Relaxed point defects in Zr36SiO36 (Cm)

Each is one defect in a periodic cell, named by the atoms that it adds and removes. Nearby atoms may have rearranged, and its site needn't be the most stable one. Unless it was free, the lattice is the bulk crystal's, which may come from another functional.

One O vacancy (O35SiZr36), relaxed in PBEsol:
72
Lattice="0.0089 0 9.4549 -5.322 9.2253 -0.0139 -21.288 18.4506 -0.0554" pbc="T T T"
Zr -10.646 12.316 -0.025
Zr -15.968 15.359 -0.038
O -11.776 11.169 1.547
Zr -13.272 13.782 1.544
O -14.351 15.565 1.542
O -17.098 16.507 1.533
O -19.205 18.451 1.528
Zr -16.261 18.451 1.531
O -22.309 20.418 1.522
O -19.698 21.19 1.527
Zr -23.916 23.119 1.517
O -21.775 23.067 1.523
O -25.02 24.937 1.513
O -6.343 7.258 1.564
Si -8.559 9.225 1.563
Zr -5.428 9.225 1.565
O -9.029 12.111 1.556
O -11.131 13.834 1.55
Zr -5.274 6.128 3.15
Zr -10.642 12.316 3.126
Zr -15.964 15.359 3.112
Zr -18.646 16.919 3.113
Zr -18.646 19.982 3.113
Zr -21.24 21.548 3.108
Zr -7.918 7.526 3.185
Zr -7.918 10.925 3.185
O -6.346 7.348 4.747
Zr -10.612 9.225 4.684
O -8.463 9.225 4.732
O -11.702 11.083 4.699
O -9.062 12.014 4.736
Zr -13.282 13.817 4.71
O -11.135 13.833 4.71
O -14.383 15.662 4.722
O -17.024 16.593 4.685
Zr -21.273 18.451 4.686
O -19.131 18.451 4.684
O -22.312 20.327 4.706
O -19.677 21.194 4.699
Zr -23.926 23.084 4.683
O -21.779 23.068 4.682
O -24.999 24.933 4.685
Zr -5.291 6.144 6.293
Zr -7.963 7.686 6.287
Zr -7.963 10.765 6.287
Zr -10.634 12.299 6.279
Zr -15.956 15.377 6.265
Zr -18.601 16.924 6.257
Zr -18.601 19.977 6.257
Zr -21.257 21.531 6.251
O -6.345 7.349 7.835
O -8.463 9.225 7.839
O -9.06 12.013 7.83
Zr -13.28 13.818 7.834
O -11.132 13.834 7.845
O -14.381 15.663 7.816
O -17.023 16.592 7.837
Zr -21.271 18.451 7.817
O -19.129 18.451 7.829
O -22.311 20.327 7.793
O -19.675 21.194 7.811
Zr -23.924 23.083 7.806
O -21.776 23.067 7.817
O -24.997 24.932 7.797
Zr -10.612 9.225 7.869
O -11.701 11.084 7.85
Zr -5.27 6.128 9.436
Zr -7.917 7.526 9.391
Zr -7.917 10.924 9.391
Zr -18.641 16.919 9.402
Zr -18.641 19.982 9.402
Zr -21.236 21.548 9.395
